Relaxed point defects in ZnMg2O3 (Immm)

Each is one defect in a periodic cell, named by the atoms that it adds and removes. Nearby atoms may have rearranged, and its site needn't be the most stable one. Unless it was free, the lattice is the bulk crystal's, which may come from another functional.

Mg in place of one O atom (Mg33O47Zn16, charge +3, atomic moments summing to 0.4 μB), loosely relaxed in r2SCAN:
96
Lattice="5.9835 0 -8.4463 5.9835 0 8.4463 5.9835 -8.9629 0" pbc="T T T"
O 11.968 -8.925 -6.336
Mg 10.406 -7.578 -6.336
O 8.927 -6.175 -6.335
Zn 9.701 -4.466 -6.337
O 8.895 -2.802 -6.335
Mg 7.455 -1.447 -6.336
O 10.556 -4.543 -4.497
O 7.506 -4.482 -4.287
O 10.487 -7.429 -4.221
O 13.445 -7.426 -4.22
Mg 8.967 -6.032 -4.216
Mg 5.984 -2.967 -4.208
Mg 8.953 -2.931 -4.21
O 4.505 -1.527 -4.194
O 7.462 -1.526 -4.194
Zn 5.984 -0.012 -4.199
Zn 8.98 -0.015 -4.215
Mg 11.967 -6.047 -4.045
Zn 7.488 -4.481 -2.17
Mg 7.487 -7.517 -2.139
Mg 10.466 -7.517 -2.087
Mg 13.469 -7.517 -2.086
O 5.984 -5.984 -2.145
O 8.977 -5.979 -2.112
O 11.967 -5.985 -2.078
Zn 10.466 -4.481 -2.053
Zn 13.47 -4.481 -2.055
O 5.985 -3.016 -2.081
O 8.977 -3.006 -2.113
O 11.968 -3.016 -2.143
Mg 4.491 -1.477 -2.104
Mg 7.478 -1.476 -2.104
Mg 10.476 -1.476 -2.121
O 2.993 -0.003 -2.112
O 5.984 -0.007 -2.104
O 8.977 -0.002 -2.113
Mg 5.987 -6.046 -0.179
O 7.465 -7.428 -0.005
O 10.47 -7.443 -0.015
O 13.465 -7.446 -0.015
O 16.475 -7.427 -0.005
Mg 8.985 -6.03 -0.008
Mg 11.968 -6.01 0
Mg 14.951 -6.032 -0.008
Mg 11.968 -2.968 -0.016
Mg 2.97 -2.933 -0.014
Mg 5.986 -2.93 0.021
Mg 9 -2.933 -0.015
O 1.48 -1.526 -0.031
O 4.477 -1.543 -0.028
O 7.494 -1.538 -0.028
O 10.49 -1.527 -0.031
Zn 3.005 -0.019 -0.009
Zn 5.979 -0.004 -0.002
Zn 8.974 -0.016 -0.011
O 10.447 -4.482 0.062
O 13.49 -4.483 0.061
O 4.575 -4.543 0.272
O 7.397 -4.54 0.264
O 11.967 -8.945 2.111
Mg 7.547 -7.575 2.111
Mg 10.494 -7.528 2.111
Mg 13.441 -7.529 2.11
O 9.026 -6.17 2.112
O 11.967 -6.049 2.111
Mg 5.975 -4.64 2.112
Zn 8.235 -4.466 2.109
Zn 10.667 -4.477 2.114
Zn 13.26 -4.477 2.109
O 11.968 -2.903 2.111
O 5.986 -2.781 2.111
O 9.058 -2.808 2.111
Mg 4.489 -1.455 2.111
Mg 7.481 -1.455 2.11
Mg 10.497 -1.449 2.111
O 2.997 -0.02 2.111
O 8.973 -0.022 2.11
O 7.396 -4.542 3.955
O 10.472 -7.446 4.236
O 13.464 -7.443 4.236
Mg 8.986 -6.031 4.23
Mg 11.968 -6.009 4.223
O 10.447 -4.482 4.163
Mg 5.984 -2.932 4.202
Mg 8.999 -2.934 4.237
O 4.477 -1.538 4.249
O 7.492 -1.544 4.249
Zn 5.99 -0.004 4.224
Zn 8.962 -0.02 4.23
Mg 10.467 -7.516 6.308
O 8.976 -5.978 6.335
Zn 10.466 -4.479 6.277
O 8.976 -3.007 6.335
Mg 7.478 -1.477 6.325
O 5.985 -0.007 6.325
Zn 5.985 -0.012 8.419

Mg in place of one O atom (Mg33O47Zn16, charge +1, atomic moments summing to 0.7 μB), loosely relaxed in r2SCAN:
96
Lattice="5.9835 0 -8.4463 5.9835 0 8.4463 5.9835 -8.9629 0" pbc="T T T"
O 11.966 -8.924 -6.33
Mg 10.411 -7.488 -6.332
O 8.813 -6.132 -6.321
O 8.935 -2.937 -6.317
Mg 7.48 -1.481 -6.329
Zn 9.945 -4.59 -6.034
Zn 11.958 -8.946 -4.222
O 10.472 -7.414 -4.227
O 13.455 -7.416 -4.227
Mg 11.965 -5.939 -4.156
O 7.482 -4.493 -4.235
Mg 5.981 -2.985 -4.218
O 4.489 -1.526 -4.225
O 7.471 -1.525 -4.226
Zn 8.974 -0.022 -4.241
Mg 8.925 -6.044 -4.136
O 10.427 -4.466 -4.088
Mg 8.947 -2.954 -4.149
Mg 7.503 -7.55 -2.156
O 5.987 -6.083 -2.231
O 5.983 -2.921 -2.158
O 11.967 -8.96 -2.12
Mg 10.476 -7.484 -2.1
Mg 13.459 -7.486 -2.1
O 8.951 -6.047 -2.086
O 11.968 -6.026 -2.081
Zn 7.483 -4.473 -2.133
Zn 10.466 -4.48 -2.058
Zn 13.471 -4.482 -2.056
O 11.969 -2.954 -2.085
O 8.954 -2.939 -2.085
Mg 4.482 -1.459 -2.132
Mg 7.486 -1.458 -2.133
Mg 10.478 -1.509 -2.096
O 2.996 -0.015 -2.126
O 8.974 -0.016 -2.128
Mg 5.986 -6.168 -0.33
O 4.588 -4.504 -0.064
O 7.384 -4.506 -0.064
Mg 5.987 -2.834 -0.144
Zn 11.976 -8.946 -0.006
O 7.479 -7.459 -0.009
O 10.478 -7.454 -0.011
O 13.466 -7.452 -0.011
O 16.461 -7.456 -0.009
Mg 8.968 -5.999 0.006
Mg 11.97 -6.002 -0.002
Mg 14.972 -5.997 0.006
O 10.456 -4.494 0.023
O 13.483 -4.493 0.026
Mg 3.015 -3.002 0.006
Mg 8.958 -3.003 0.006
Mg 11.969 -2.992 -0.004
O 10.47 -1.55 0.013
O 1.502 -1.548 0.013
O 4.477 -1.517 -0.026
O 7.501 -1.517 -0.026
Zn 11.968 -0.058 0.016
Zn 3.004 -0.018 -0.01
Zn 8.979 -0.017 -0.012
Mg 5.988 -4.64 1.456
Mg 7.54 -7.49 2.115
Mg 10.51 -7.545 2.109
Mg 13.427 -7.544 2.109
O 9.139 -6.135 2.125
O 11.969 -6.048 2.111
Zn 10.589 -4.505 2.103
Zn 13.347 -4.502 2.111
O 9.016 -2.942 2.13
O 11.967 -2.938 2.116
O 5.984 -2.829 2.067
Mg 4.49 -1.504 2.109
Mg 7.48 -1.506 2.109
Mg 10.47 -1.483 2.118
O 2.997 -0.031 2.105
O 5.986 -0.012 2.108
O 8.972 -0.031 2.105
Zn 8.005 -4.594 2.419
O 10.48 -7.487 4.226
O 13.454 -7.484 4.226
Mg 11.967 -6.013 4.203
O 10.467 -4.496 4.209
Mg 5.983 -3.003 4.207
O 7.483 -1.553 4.239
O 4.483 -1.55 4.239
Zn 5.986 -0.047 4.231
Zn 8.966 -0.022 4.207
Mg 9.025 -6.049 4.311
Mg 9.002 -2.957 4.298
O 7.522 -4.467 4.363
Mg 10.453 -7.551 6.29
Zn 10.47 -4.482 6.313
O 9.001 -6.052 6.36
O 9 -2.941 6.362
Mg 7.477 -1.509 6.351
O 5.986 -0.028 6.355

Zn in place of one O atom (Mg32O47Zn17, charge +2), loosely relaxed in r2SCAN:
96
Lattice="5.9835 0 -8.4463 5.9835 0 8.4463 5.9835 -8.9629 0" pbc="T T T"
O 11.967 -8.925 -6.337
Mg 10.411 -7.548 -6.336
O 8.95 -6.059 -6.335
Zn 9.954 -4.368 -6.336
O 8.896 -2.833 -6.335
Mg 7.451 -1.455 -6.336
O 7.486 -4.481 -4.259
O 10.467 -4.514 -4.271
O 10.485 -7.426 -4.218
O 13.446 -7.425 -4.218
Mg 8.968 -5.998 -4.209
Mg 5.982 -2.984 -4.212
Mg 8.943 -2.957 -4.186
O 4.5 -1.521 -4.204
O 7.464 -1.523 -4.204
Zn 5.983 -0.006 -4.201
Zn 8.969 -0.016 -4.218
Mg 11.966 -6.033 -3.994
O 5.986 -6.024 -2.179
Mg 7.496 -7.511 -2.149
Mg 10.457 -7.51 -2.077
Mg 13.476 -7.513 -2.076
O 8.977 -6.01 -2.112
Zn 7.495 -4.477 -2.136
Zn 10.459 -4.475 -2.088
Zn 13.478 -4.483 -2.089
O 5.983 -2.991 -2.102
O 8.976 -2.959 -2.112
O 11.97 -2.99 -2.122
Mg 4.499 -1.491 -2.096
Mg 7.466 -1.489 -2.096
Mg 10.486 -1.489 -2.13
O 2.993 -0.015 -2.113
O 5.982 -0.008 -2.09
O 8.976 -0.015 -2.112
O 11.967 -6.024 -2.045
Mg 5.987 -6.034 -0.229
O 13.47 -7.454 0.008
O 7.468 -7.426 -0.007
O 10.465 -7.449 0.008
O 16.473 -7.426 -0.007
Mg 8.985 -5.998 -0.015
Mg 11.969 -5.997 0.005
Mg 14.951 -6.001 -0.015
O 4.485 -4.516 0.046
O 7.485 -4.513 0.045
O 10.466 -4.481 0.035
O 13.471 -4.483 0.036
Mg 2.961 -2.959 -0.038
Mg 5.984 -3.025 0.013
Mg 9.009 -2.957 -0.038
Mg 11.969 -2.984 -0.012
O 4.489 -1.566 0.01
O 7.479 -1.561 0.01
O 1.486 -1.522 -0.021
O 10.488 -1.523 -0.021
Zn 2.999 -0.016 -0.007
Zn 5.978 -0.023 0.004
Zn 8.982 -0.017 -0.007
Mg 7.541 -7.549 2.11
Mg 10.48 -7.512 2.111
Mg 13.457 -7.512 2.11
O 9.003 -6.06 2.111
O 11.968 -6.054 2.111
Zn 5.983 -5.227 2.112
Zn 10.601 -4.487 2.111
Zn 13.334 -4.486 2.113
Zn 7.999 -4.369 2.109
O 5.985 -3.074 2.111
O 11.968 -2.924 2.111
O 9.057 -2.835 2.112
Mg 4.479 -1.472 2.111
Mg 7.491 -1.472 2.11
Mg 10.501 -1.456 2.111
O 2.994 -0.008 2.111
O 5.985 -0.038 2.11
O 8.976 -0.008 2.111
O 10.466 -7.454 4.213
O 13.47 -7.449 4.213
Mg 8.985 -6.001 4.237
Mg 11.968 -5.998 4.217
O 7.484 -4.516 4.175
O 10.465 -4.484 4.187
Mg 5.984 -3.026 4.21
O 4.489 -1.561 4.211
O 7.48 -1.567 4.211
Zn 5.991 -0.025 4.217
Zn 8.97 -0.016 4.227
Mg 9.009 -2.96 4.26
Mg 10.46 -7.513 6.298
O 8.976 -6.016 6.334
Zn 10.458 -4.485 6.31
O 8.976 -2.964 6.334
Mg 7.47 -1.491 6.317
O 5.987 -0.009 6.311
Zn 5.986 -0.006 8.42

Zn in place of one O atom (Mg32O47Zn17, charge +4), loosely relaxed in r2SCAN:
96
Lattice="5.9835 0 -8.4463 5.9835 0 8.4463 5.9835 -8.9629 0" pbc="T T T"
O 11.968 -8.885 -6.336
Mg 10.336 -7.649 -6.336
O 8.941 -6.188 -6.336
Zn 9.731 -4.487 -6.33
O 8.901 -2.829 -6.335
Mg 7.457 -1.461 -6.335
O 10.583 -4.576 -4.503
O 10.509 -7.411 -4.258
O 13.429 -7.409 -4.257
O 7.514 -4.49 -4.294
Mg 8.959 -6.051 -4.217
Mg 5.985 -2.968 -4.214
Mg 8.942 -2.932 -4.212
O 4.505 -1.522 -4.199
O 7.464 -1.524 -4.199
Zn 5.986 -0.011 -4.199
Zn 8.994 -0.034 -4.204
Mg 11.968 -6.032 -3.995
O 5.982 -5.99 -2.173
Zn 7.488 -4.49 -2.202
Mg 7.485 -7.524 -2.141
Mg 10.467 -7.522 -2.085
Mg 13.47 -7.523 -2.084
O 8.974 -5.985 -2.111
O 11.971 -5.991 -2.052
O 5.985 -3.031 -2.086
O 8.975 -3.022 -2.111
O 11.967 -3.032 -2.137
Mg 4.495 -1.481 -2.109
Mg 7.474 -1.483 -2.109
Mg 10.479 -1.485 -2.117
O 2.992 -0.005 -2.112
O 5.985 -0.008 -2.106
O 8.977 -0.007 -2.112
Zn 10.464 -4.491 -2.027
Zn 13.476 -4.481 -2.028
Mg 5.982 -6.037 -0.234
O 10.468 -7.459 -0.011
O 13.466 -7.463 -0.011
O 7.444 -7.41 0.033
O 16.49 -7.411 0.032
Mg 8.994 -6.047 -0.006
Mg 11.969 -6.022 0.013
Mg 14.94 -6.049 -0.006
Mg 11.968 -2.97 -0.011
Mg 2.957 -2.932 -0.01
Mg 5.983 -2.926 -0.002
Mg 9.011 -2.933 -0.009
O 4.472 -1.56 -0.032
O 7.493 -1.559 -0.034
O 1.48 -1.523 -0.025
O 10.489 -1.525 -0.027
Zn 3.011 -0.032 -0.013
Zn 5.977 -0.016 0
Zn 8.96 -0.035 -0.019
O 10.439 -4.49 0.068
O 13.497 -4.49 0.067
O 4.6 -4.577 0.282
O 7.363 -4.58 0.289
O 11.97 -8.956 2.111
Mg 7.615 -7.648 2.112
Mg 10.506 -7.539 2.111
Mg 13.433 -7.538 2.11
O 9.015 -6.192 2.112
O 11.968 -6.052 2.111
Zn 5.984 -4.554 2.086
Zn 8.228 -4.489 2.119
Zn 10.669 -4.477 2.111
Zn 13.27 -4.476 2.109
O 11.969 -2.899 2.111
O 9.052 -2.83 2.111
O 5.983 -2.733 2.112
Mg 4.478 -1.45 2.112
Mg 7.492 -1.454 2.111
Mg 10.495 -1.462 2.11
O 3.017 -0.051 2.114
O 8.951 -0.053 2.109
O 7.371 -4.577 3.944
O 10.473 -7.464 4.233
O 13.466 -7.46 4.232
Mg 8.997 -6.05 4.23
Mg 11.968 -6.021 4.209
O 10.44 -4.489 4.153
Mg 5.985 -2.935 4.219
Mg 9.012 -2.932 4.233
Zn 5.992 -0.022 4.223
Zn 8.955 -0.033 4.235
O 4.475 -1.56 4.254
O 7.495 -1.562 4.254
Zn 10.46 -4.481 6.245
Mg 10.466 -7.524 6.305
O 8.977 -5.983 6.335
O 8.977 -3.016 6.334
Mg 7.473 -1.483 6.329
O 5.984 -0.009 6.329
Zn 5.983 -0.013 8.419

Zn in place of one O atom (Mg32O47Zn17, charge -2, atomic moments summing to 1.3 μB), loosely relaxed in r2SCAN:
96
Lattice="5.9835 0 -8.4463 5.9835 0 8.4463 5.9835 -8.9629 0" pbc="T T T"
Mg 10.357 -7.527 -6.337
O 8.774 -6.083 -6.337
Zn 10.28 -4.397 -6.331
O 8.951 -2.919 -6.336
Mg 7.473 -1.498 -6.337
O 5.984 -0.066 -6.337
Zn 11.963 -8.918 -4.244
O 10.423 -7.484 -4.155
O 13.509 -7.483 -4.155
Mg 9.001 -5.966 -4.237
O 7.471 -4.469 -4.223
Mg 5.984 -2.976 -4.226
Mg 8.979 -2.965 -4.183
O 4.49 -1.538 -4.242
O 7.477 -1.537 -4.241
Zn 8.98 -0.007 -4.203
Mg 11.966 -5.936 -4.002
O 10.406 -4.419 -4.012
O 5.986 -6.062 -2.2
Zn 7.511 -4.452 -2.185
O 5.985 -2.903 -2.156
Mg 7.497 -7.491 -2.147
Mg 10.454 -7.49 -2.082
Mg 13.48 -7.49 -2.081
O 8.976 -6.054 -2.115
O 8.976 -2.86 -2.114
O 11.966 -2.904 -2.075
Mg 4.501 -1.479 -2.119
Mg 7.465 -1.478 -2.119
Mg 10.485 -1.477 -2.108
O 2.992 -0.016 -2.114
O 5.983 -0.005 -2.116
O 8.975 -0.015 -2.114
O 11.966 -6.059 -2.032
Zn 10.441 -4.451 -2.044
Mg 5.984 -5.936 -0.232
O 4.426 -4.419 -0.218
O 7.543 -4.421 -0.219
O 7.529 -7.484 -0.073
O 16.408 -7.483 -0.073
Zn 5.988 -8.916 0.018
O 10.483 -7.446 -0.005
O 13.451 -7.446 -0.006
Mg 8.947 -5.965 0.01
Mg 11.968 -5.984 0.008
Mg 14.987 -5.963 0.009
O 10.478 -4.469 -0.005
O 13.455 -4.469 -0.005
Mg 2.997 -2.968 -0.045
Mg 5.985 -3.033 0.039
Mg 8.969 -2.967 -0.044
Mg 11.967 -2.977 -0.003
O 1.494 -1.538 0.013
O 4.482 -1.511 -0.009
O 7.484 -1.509 -0.009
O 10.474 -1.538 0.013
Zn 3 -0.008 -0.021
Zn 5.98 -0.014 -0.013
Zn 8.97 -0.006 -0.024
O 11.967 -8.922 2.109
Mg 7.594 -7.526 2.111
Mg 10.517 -7.503 2.11
Mg 13.417 -7.503 2.107
O 9.178 -6.083 2.11
O 11.967 -6.023 2.108
Zn 5.982 -5.791 2.108
Zn 10.503 -4.517 2.107
Zn 13.434 -4.517 2.111
Zn 7.674 -4.398 2.115
O 11.968 -2.972 2.109
O 9.001 -2.919 2.109
O 5.983 -2.735 2.11
Mg 4.495 -1.456 2.11
Mg 7.472 -1.457 2.108
Mg 10.478 -1.497 2.108
O 3.011 -0.028 2.11
O 8.956 -0.028 2.109
O 10.484 -7.448 4.224
O 13.451 -7.447 4.223
Mg 8.95 -5.965 4.21
Mg 11.967 -5.985 4.208
O 10.481 -4.469 4.223
Mg 5.983 -3.03 4.182
O 4.483 -1.509 4.228
O 7.485 -1.511 4.227
Zn 5.987 -0.014 4.231
Zn 8.966 -0.009 4.24
Mg 8.972 -2.967 4.263
O 7.543 -4.419 4.431
Mg 10.455 -7.491 6.3
O 8.975 -6.053 6.331
Zn 10.45 -4.452 6.264
O 8.976 -2.861 6.332
Mg 7.466 -1.479 6.338
O 5.985 -0.006 6.335
Zn 7.506 -4.452 6.398

Zn in place of one O atom (Mg32O47Zn17, charge -4), loosely relaxed in r2SCAN:
96
Lattice="5.9835 0 -8.4463 5.9835 0 8.4463 5.9835 -8.9629 0" pbc="T T T"
Mg 10.422 -7.516 -6.302
O 8.947 -6.028 -6.319
Zn 7.481 -4.481 -6.328
O 8.946 -2.936 -6.318
Mg 7.478 -1.5 -6.332
O 5.992 -0.035 -6.325
O 10.47 -7.489 -4.225
O 13.462 -7.44 -4.205
Mg 8.997 -5.985 -4.24
Mg 11.945 -5.987 -4.21
O 7.48 -4.483 -4.194
O 10.472 -4.484 -4.226
Mg 5.961 -2.983 -4.236
Mg 8.998 -2.983 -4.239
O 4.487 -1.48 -4.226
O 7.478 -1.53 -4.242
Zn 5.998 -0.007 -4.224
Zn 8.957 -0.007 -4.224
O 5.851 -6.2 -2.234
O 9.106 -6.196 -2.237
O 5.85 -2.765 -2.234
O 9.108 -2.769 -2.238
O 11.971 -8.93 -2.125
O 14.95 -8.933 -2.125
Mg 10.517 -7.515 -2.149
Mg 13.461 -7.466 -2.117
Mg 7.478 -7.444 -2.113
O 11.993 -6.027 -2.131
Zn 4.652 -4.482 -2.051
Zn 7.491 -4.479 -2.141
Zn 10.321 -4.484 -2.056
O 11.995 -2.938 -2.132
Mg 4.438 -1.451 -2.149
Mg 7.478 -1.524 -2.106
Mg 10.519 -1.451 -2.148
O 2.983 -0.036 -2.127
Zn 11.973 -8.906 -0.002
Zn 14.942 -8.911 -0.002
O 7.477 -7.674 -0.004
O 10.537 -7.467 -0.002
O 16.383 -7.472 -0.001
O 13.461 -7.359 -0.001
Mg 5.891 -6.136 -0.005
Mg 9.065 -6.131 -0.009
Mg 14.929 -5.95 -0.002
Mg 11.996 -5.949 -0.002
O 4.316 -4.482 -0.002
Zn 7.475 -4.481 -0.004
O 10.64 -4.483 -0.003
O 13.463 -4.483 -0.001
Mg 2.962 -3.016 -0.002
Mg 11.997 -3.018 -0.002
Mg 5.886 -2.825 0
Mg 9.072 -2.835 0.001
O 1.494 -1.609 -0.003
O 4.411 -1.492 -0.002
O 10.543 -1.497 -0.004
O 7.475 -1.288 -0.002
Zn 2.969 -0.059 -0.003
Zn 11.984 -0.062 -0.003
Zn 4.65 -4.482 2.048
Zn 10.314 -4.483 2.05
O 11.97 -8.929 2.121
O 14.95 -8.932 2.121
Mg 10.516 -7.513 2.145
Mg 13.461 -7.466 2.114
Mg 7.479 -7.446 2.106
O 11.993 -6.027 2.128
Zn 7.48 -4.495 2.148
O 11.996 -2.937 2.128
Mg 7.477 -1.528 2.102
Mg 4.436 -1.448 2.145
Mg 10.521 -1.45 2.144
O 2.982 -0.035 2.122
O 5.852 -6.2 2.235
O 9.104 -6.195 2.234
O 5.846 -2.764 2.231
O 9.11 -2.767 2.229
O 10.47 -7.489 4.221
O 13.462 -7.439 4.202
Mg 8.997 -5.986 4.237
Mg 11.945 -5.985 4.209
O 7.479 -4.484 4.195
O 10.472 -4.484 4.223
Mg 5.961 -2.983 4.232
Mg 8.998 -2.984 4.232
O 4.486 -1.479 4.222
O 7.479 -1.531 4.237
Zn 5.997 -0.006 4.218
Zn 8.958 -0.007 4.219
Mg 10.421 -7.517 6.298
O 8.946 -6.029 6.316
Zn 7.484 -4.48 6.327
O 8.946 -2.936 6.314
Mg 7.478 -1.5 6.326
O 5.991 -0.036 6.319

Zn in place of one O atom (Mg32O47Zn17, charge +3, atomic moments summing to 0.6 μB), loosely relaxed in r2SCAN:
96
Lattice="5.9835 0 -8.4463 5.9835 0 8.4463 5.9835 -8.9629 0" pbc="T T T"
O 11.968 -8.903 -6.336
Mg 10.372 -7.598 -6.336
O 8.938 -6.144 -6.335
Zn 9.791 -4.456 -6.333
O 8.9 -2.831 -6.334
Mg 7.459 -1.457 -6.336
O 10.507 -4.533 -4.372
O 7.498 -4.487 -4.281
O 10.497 -7.414 -4.244
O 13.436 -7.413 -4.244
Mg 8.959 -6.026 -4.207
Mg 5.984 -2.978 -4.21
Mg 8.947 -2.948 -4.199
O 4.502 -1.524 -4.202
O 7.465 -1.525 -4.202
Zn 5.984 -0.009 -4.201
Zn 8.984 -0.026 -4.213
Mg 11.967 -6.027 -4.009
O 5.986 -6.002 -2.166
Zn 7.493 -4.48 -2.162
Mg 7.487 -7.516 -2.139
Mg 10.465 -7.517 -2.087
Mg 13.469 -7.518 -2.087
O 8.977 -5.998 -2.113
O 11.966 -6.003 -2.056
Zn 10.461 -4.48 -2.062
Zn 13.473 -4.487 -2.066
O 5.984 -3.009 -2.094
O 8.977 -2.991 -2.113
O 11.969 -3.009 -2.129
Mg 4.494 -1.486 -2.104
Mg 7.473 -1.484 -2.104
Mg 10.48 -1.484 -2.122
O 2.993 -0.007 -2.113
O 5.983 -0.01 -2.105
O 8.977 -0.007 -2.112
Mg 5.986 -6.024 -0.21
O 10.467 -7.456 -0.006
O 13.467 -7.46 -0.007
O 7.455 -7.414 0.019
O 16.484 -7.413 0.019
Mg 8.993 -6.025 -0.018
Mg 11.968 -6.011 0.005
Mg 14.942 -6.027 -0.017
Mg 2.964 -2.951 -0.025
Mg 5.985 -2.971 0.002
Mg 11.969 -2.978 -0.014
Mg 9.004 -2.948 -0.026
O 4.483 -1.561 -0.013
O 7.485 -1.556 -0.014
O 1.484 -1.525 -0.024
O 10.488 -1.526 -0.024
Zn 3.007 -0.028 -0.008
Zn 5.977 -0.02 -0.003
Zn 8.971 -0.027 -0.012
O 7.447 -4.532 0.145
O 10.455 -4.487 0.056
O 13.481 -4.489 0.054
O 4.522 -4.534 0.151
Mg 7.581 -7.598 2.11
Mg 10.495 -7.533 2.111
Mg 13.44 -7.533 2.11
O 9.015 -6.144 2.111
O 11.967 -6.058 2.111
Zn 5.984 -4.803 2.126
Zn 8.158 -4.457 2.105
Zn 10.649 -4.483 2.112
Zn 13.286 -4.484 2.11
O 5.985 -2.904 2.112
O 11.969 -2.906 2.111
O 9.051 -2.832 2.111
Mg 4.488 -1.478 2.111
Mg 7.481 -1.478 2.109
Mg 10.494 -1.457 2.11
O 3.011 -0.035 2.112
O 5.984 -0.023 2.11
O 8.959 -0.035 2.109
O 7.447 -4.535 4.071
O 10.472 -7.46 4.227
O 13.467 -7.456 4.227
Mg 8.995 -6.028 4.238
Mg 11.968 -6.01 4.218
O 10.456 -4.489 4.167
Mg 5.985 -2.97 4.222
Mg 9.006 -2.951 4.247
O 4.484 -1.557 4.234
O 7.487 -1.561 4.234
Zn 5.992 -0.023 4.224
Zn 8.96 -0.027 4.23
Mg 10.468 -7.517 6.308
O 8.976 -6.002 6.334
Zn 10.462 -4.486 6.288
O 8.976 -2.997 6.334
Mg 7.476 -1.486 6.324
O 5.987 -0.01 6.326
Zn 5.985 -0.01 8.421

Zn in place of one O atom (Mg32O47Zn17, charge +1, atomic moments summing to 0.8 μB), loosely relaxed in r2SCAN:
96
Lattice="5.9835 0 -8.4463 5.9835 0 8.4463 5.9835 -8.9629 0" pbc="T T T"
O 11.967 -8.912 -6.336
Mg 10.392 -7.505 -6.336
O 8.839 -6.084 -6.335
Zn 9.956 -4.446 -6.335
O 8.911 -2.875 -6.335
Mg 7.466 -1.461 -6.336
O 10.482 -7.421 -4.221
O 13.449 -7.422 -4.221
Mg 8.965 -5.995 -4.202
O 7.48 -4.479 -4.244
O 10.454 -4.49 -4.163
Mg 5.982 -2.981 -4.212
Mg 8.958 -2.964 -4.183
O 4.494 -1.522 -4.218
O 7.469 -1.523 -4.218
Zn 5.98 0.001 -4.214
Zn 8.974 -0.016 -4.221
Mg 11.968 -6.004 -3.994
O 5.985 -6.043 -2.185
Mg 7.494 -7.508 -2.143
Mg 10.46 -7.507 -2.082
Mg 13.474 -7.511 -2.082
O 8.977 -6.032 -2.112
Zn 7.493 -4.471 -2.141
Zn 10.46 -4.468 -2.083
O 5.982 -2.961 -2.122
O 11.971 -2.959 -2.102
O 8.976 -2.934 -2.112
Mg 4.498 -1.489 -2.104
Mg 7.469 -1.488 -2.104
Mg 10.484 -1.489 -2.122
O 2.994 -0.011 -2.113
O 5.983 -0.009 -2.109
O 8.976 -0.013 -2.113
O 11.968 -6.041 -2.039
Mg 5.986 -6.004 -0.229
O 4.47 -4.491 -0.063
O 7.499 -4.489 -0.061
Zn 5.988 -8.96 -0.011
O 10.471 -7.458 -0.001
O 13.465 -7.463 -0.001
O 7.472 -7.421 -0.004
O 16.47 -7.421 -0.005
Mg 8.988 -5.994 -0.022
Mg 11.969 -6.001 0.003
Mg 14.948 -5.998 -0.022
O 10.472 -4.479 0.02
O 13.465 -4.48 0.023
Mg 2.976 -2.966 -0.042
Mg 5.985 -3.024 0.015
Mg 8.994 -2.964 -0.042
Mg 11.97 -2.981 -0.011
O 4.489 -1.552 0.002
O 1.492 -1.522 -0.008
O 7.481 -1.547 0.002
O 10.483 -1.522 -0.008
Zn 3.003 -0.017 -0.004
Zn 5.978 -0.028 -0.005
Zn 8.978 -0.016 -0.005
Mg 7.56 -7.505 2.111
Mg 10.501 -7.53 2.111
Mg 13.434 -7.53 2.11
O 9.112 -6.084 2.111
O 11.968 -6.053 2.111
Zn 5.988 -5.252 2.111
Zn 10.596 -4.501 2.108
Zn 13.339 -4.5 2.116
Zn 7.994 -4.448 2.113
O 5.985 -2.986 2.111
O 9.04 -2.876 2.111
O 11.968 -2.928 2.111
Mg 4.496 -1.502 2.111
Mg 7.473 -1.502 2.11
Mg 10.486 -1.462 2.11
O 2.999 -0.015 2.11
O 5.984 -0.033 2.11
O 8.97 -0.016 2.11
O 10.472 -7.464 4.222
O 13.465 -7.459 4.221
Mg 8.988 -5.999 4.244
Mg 11.967 -6.002 4.22
O 10.471 -4.482 4.2
Mg 5.984 -3.024 4.207
O 7.481 -1.553 4.218
O 4.488 -1.548 4.219
Zn 5.991 -0.031 4.225
Zn 8.966 -0.016 4.225
O 7.5 -4.491 4.286
Mg 8.994 -2.966 4.264
Mg 10.462 -7.511 6.303
O 8.976 -6.04 6.334
Zn 10.454 -4.477 6.304
O 8.977 -2.935 6.334
Mg 7.472 -1.488 6.324
O 5.987 -0.009 6.33
Zn 7.499 -4.475 6.365
